Relaxed crystal structures

Mg2AsF (Pmmn), relaxed in r2SCAN:
{"group": "Pmmn", "origin": 2, "cell": {"a": 3.68, "b": 3.88, "c": 9.285}, "sites": [["Mg", "2a", 0.25, 0.25, 0.1074], ["Mg", "2b", 0.25, 0.75, 0.3859], ["As", "2a", 0.25, 0.25, 0.8193], ["F", "2a", 0.25, 0.25, 0.4668]]}

Sr2PF (Pmmn), relaxed in r2SCAN:
{"group": "Pmmn", "origin": 2, "cell": {"a": 4.126, "b": 4.552, "c": 10.889}, "sites": [["Sr", "2a", 0.25, 0.25, 0.1107], ["Sr", "2b", 0.25, 0.75, 0.3843], ["P", "2a", 0.25, 0.25, 0.8239], ["F", "2a", 0.25, 0.25, 0.4727]]}

Sr2AsF (Pmmn), relaxed in r2SCAN:
{"group": "Pmmn", "origin": 2, "cell": {"a": 4.215, "b": 4.607, "c": 11.024}, "sites": [["Sr", "2a", 0.25, 0.25, 0.1119], ["Sr", "2b", 0.25, 0.75, 0.3893], ["As", "2a", 0.25, 0.25, 0.8211], ["F", "2a", 0.25, 0.25, 0.4738]]}

Ca2AsF (Pmmn), relaxed in r2SCAN:
{"group": "Pmmn", "origin": 2, "cell": {"a": 3.974, "b": 4.331, "c": 10.349}, "sites": [["Ca", "2a", 0.25, 0.25, 0.1121], ["Ca", "2b", 0.25, 0.75, 0.3904], ["As", "2a", 0.25, 0.25, 0.8202], ["F", "2a", 0.25, 0.25, 0.4722]]}

Mg2AsF (P21/m), relaxed in r2SCAN:
{"group": "P2_1/m", "cell": {"a": 3.741, "b": 3.885, "c": 9.378, "beta": 94.29}, "sites": [["Mg", "2e", 0.2695, 0.25, 0.1061], ["Mg", "2e", 0.3209, 0.75, 0.3781], ["As", "2e", 0.2173, 0.25, 0.8209], ["F", "2e", 0.2976, 0.25, 0.4527]]}

Ca2SbF (Pmmn), relaxed in r2SCAN:
{"group": "Pmmn", "origin": 2, "cell": {"a": 4.232, "b": 4.49, "c": 10.674}, "sites": [["Ca", "2a", 0.25, 0.25, 0.1147], ["Ca", "2b", 0.25, 0.75, 0.4047], ["Sb", "2a", 0.25, 0.25, 0.8126], ["F", "2a", 0.25, 0.25, 0.4731]]}
